Relaxed surfaces of IrPt3Pb4 (P21/m)

Miller indices refer to the conventional cell with roughly a = 5.6 Å, b = 4.2 Å, c = 14.7 Å, beta = 90.1°. A slab's termination, or an adsorbate's site, needn't be the most stable one. Unless it was free, the lattice is the bulk crystal's, which may come from another functional.

A (001) slab (2 Ir, 8 Pb and 6 Pt atoms), relaxed in r2SCAN:
16
Lattice="4.2574 0 0 0 5.562 0 0 0 28.02" pbc="T T F"
Pb 1.064 4.134 7.306
Pt 3.193 5.557 8.542
Pt 3.193 2.757 8.584
Pb 1.064 1.369 9.743
Pb 3.193 4.2 11.006
Pt 1.064 2.766 12.2
Ir 1.064 5.561 12.152
Pb 3.193 1.321 13.414
Pb 1.064 4.243 14.606
Pt 3.193 2.798 15.82
Ir 3.193 0.003 15.868
Pb 1.064 1.364 17.014
Pb 3.193 4.195 18.277
Pt 1.064 2.807 19.436
Pt 1.064 0.007 19.478
Pb 3.193 1.431 20.714

A (012) slab (6 Ir, 24 Pb and 18 Pt atoms), relaxed in r2SCAN:
48
Lattice="5.562 0 0 -0.0022 17.0938 0 0 0 24.3161" pbc="T T F"
Pb 1.395 2.146 7.278
Pb 1.362 6.463 7.3
Pb 1.338 10.667 7.348
Pb 1.366 14.892 7.316
Pt 5.551 0.012 8.53
Pt 2.778 4.306 8.54
Pt 5.53 4.273 8.518
Ir 5.542 8.532 8.504
Pt 2.846 8.558 8.501
Ir 0.005 12.809 8.527
Pt 2.867 12.773 8.483
Pt 2.797 17.073 8.522
Pb 4.143 2.146 9.682
Pb 4.195 6.443 9.725
Pb 4.251 10.667 9.725
Pb 4.201 14.914 9.677
Pb 1.41 0.007 10.93
Pb 1.314 8.535 10.88
Pb 1.368 12.765 10.876
Pb 1.356 4.333 10.952
Pt 5.546 2.15 12.147
Pt 2.782 10.622 12.131
Pt 2.785 14.897 12.136
Pt 2.775 2.197 12.18
Ir 5.544 6.43 12.15
Pt 2.778 6.472 12.185
Ir 0.015 10.664 12.166
Pt 0.014 14.944 12.169
Pb 4.192 4.329 13.44
Pb 4.246 8.559 13.436
Pb 4.204 12.761 13.364
Pb 4.149 17.087 13.386
Pb 1.358 2.18 14.64
Pb 1.308 6.427 14.591
Pb 1.364 10.65 14.591
Pb 1.417 14.948 14.634
Pt 2.763 0.021 15.794
Pt 2.693 4.321 15.833
Ir 5.555 4.285 15.789
Pt 2.714 8.536 15.815
Ir 0.017 8.562 15.812
Pt 0.03 12.821 15.798
Pt 2.782 12.788 15.777
Pt 0.009 17.082 15.786
Pb 4.194 2.202 17
Pb 4.222 6.427 16.968
Pb 4.198 10.631 17.017
Pb 4.164 14.948 17.038

A (016) slab (10 Ir, 40 Pb and 30 Pt atoms), relaxed in r2SCAN with the first 56 atoms held:
80
Lattice="5.562 0 0 -0.0022 29.5334 0 0 0 29.3882" pbc="T T F"
Pt 2.791 1.787 11.443
Pb 1.366 4.248 11.444
Ir 0.011 1.812 11.487
Pb 4.146 14.116 11.483
Pt 2.774 16.607 11.535
Pt 5.554 16.579 11.488
Pb 1.364 19.074 11.545
Pb 4.196 21.528 11.534
Pt 2.771 23.99 11.535
Ir 5.551 23.965 11.491
Pb 1.319 26.426 11.492
Pb 4.24 28.884 11.486
Pb 1.366 0.566 13.581
Pb 4.198 3.021 13.57
Pt 0.008 5.515 13.627
Pt 2.788 5.488 13.58
Pb 1.416 7.979 13.631
Pb 4.146 10.433 13.62
Pt 5.554 12.897 13.624
Ir 5.551 20.282 13.628
Pb 1.319 22.744 13.628
Pb 4.24 25.202 13.623
Pt 2.789 27.638 13.58
Ir 0.009 27.663 13.623
Pt 2.774 12.924 13.672
Pb 1.364 15.391 13.682
Pb 4.196 17.846 13.671
Pt 2.771 20.308 13.672
Pt 2.788 1.805 15.717
Pt 2.789 23.955 15.716
Pb 1.364 26.417 15.718
Pb 4.196 28.872 15.706
Pt 0.008 1.833 15.764
Pb 1.416 4.296 15.768
Pb 4.146 6.751 15.757
Pt 2.774 9.242 15.808
Pt 5.554 9.215 15.761
Pb 1.364 11.709 15.819
Pb 4.196 14.164 15.807
Pt 2.771 16.625 15.808
Ir 5.551 16.6 15.765
Pb 1.319 19.061 15.765
Pb 4.24 21.519 15.76
Ir 0.009 23.981 15.76
Pb 4.196 25.189 17.843
Pb 1.416 0.614 17.905
Pb 4.196 10.481 17.944
Pt 2.771 12.943 17.945
Ir 5.551 12.918 17.902
Pb 1.319 15.379 17.902
Pb 4.24 17.837 17.897
Ir 0.009 20.298 17.897
Pt 2.789 20.273 17.853
Pb 1.364 22.735 17.854
Pt 0.006 27.684 17.9
Pt 2.786 27.656 17.853
Pb 4.133 21.556 7.326
Pt 2.762 23.986 7.435
Pt 5.553 23.952 7.396
Pb 1.354 26.417 7.365
Pb 1.321 0.512 9.399
Pb 4.135 17.838 9.39
Pt 0.001 20.282 9.413
Pt 2.745 20.302 9.443
Pb 1.362 22.737 9.426
Pb 4.204 25.224 9.428
Ir 5.552 27.627 9.417
Pt 2.844 27.653 9.411
Pt 2.815 23.961 19.945
Pb 4.241 14.217 19.99
Ir 0.008 16.636 19.971
Pt 2.716 16.61 19.977
Pb 1.356 19.039 19.96
Pb 4.198 21.526 19.962
Pt 5.559 23.981 19.975
Pb 1.425 26.425 19.998
Pb 4.206 17.846 22.023
Pt 0.007 20.311 21.993
Pt 2.798 20.277 21.953
Pb 1.427 22.707 22.062

A (011) slab (6 Ir, 24 Pb and 18 Pt atoms), relaxed in r2SCAN:
48
Lattice="5.562 0 0 -0.0022 15.4215 0 0 0 27.0656" pbc="T T F"
Pb 1.351 12.069 7.373
Pt 0.009 14.418 8.13
Pt 2.776 14.375 8.122
Pb 1.338 8.045 8.297
Pb 4.138 1.357 8.442
Pt 2.862 10.328 9.004
Ir 5.556 10.36 9.043
Pb 1.357 4.061 9.147
Pb 4.198 12.667 9.718
Pt 2.846 6.313 9.962
Ir 5.534 6.298 9.969
Pb 1.409 15.12 10.376
Pb 4.239 8.614 10.742
Pt 5.552 2.119 10.805
Pt 2.764 2.159 10.823
Pb 1.36 10.897 11.341
Pb 4.194 4.488 11.586
Pt 0.005 13.315 12.108
Pt 2.781 13.26 12.096
Pb 1.31 6.824 12.279
Pb 4.152 0.34 12.58
Pt 2.77 9.137 13.067
Ir 0.021 9.192 13.094
Pb 1.363 2.756 13.251
Pb 4.197 11.49 13.815
Pt 2.789 5.109 13.998
Ir 5.539 5.054 13.972
Pb 1.408 13.907 14.485
Pb 4.249 7.422 14.787
Pt 5.554 0.932 14.957
Pt 2.778 0.986 14.969
Pb 1.365 9.758 15.479
Pb 4.2 3.349 15.724
Pt 2.796 12.087 16.242
Pb 1.321 5.632 16.324
Pt 0.008 12.128 16.261
Pb 4.149 14.548 16.69
Ir 0.026 7.948 17.097
Pt 2.714 7.933 17.104
Pb 1.362 1.579 17.348
Pb 4.203 10.185 17.919
Ir 0.004 3.886 18.023
Pt 2.698 3.918 18.062
Pb 1.421 12.889 18.624
Pb 4.222 6.201 18.769
Pt 5.548 15.249 18.935
Pt 2.782 15.293 18.943
Pb 4.209 2.177 19.693
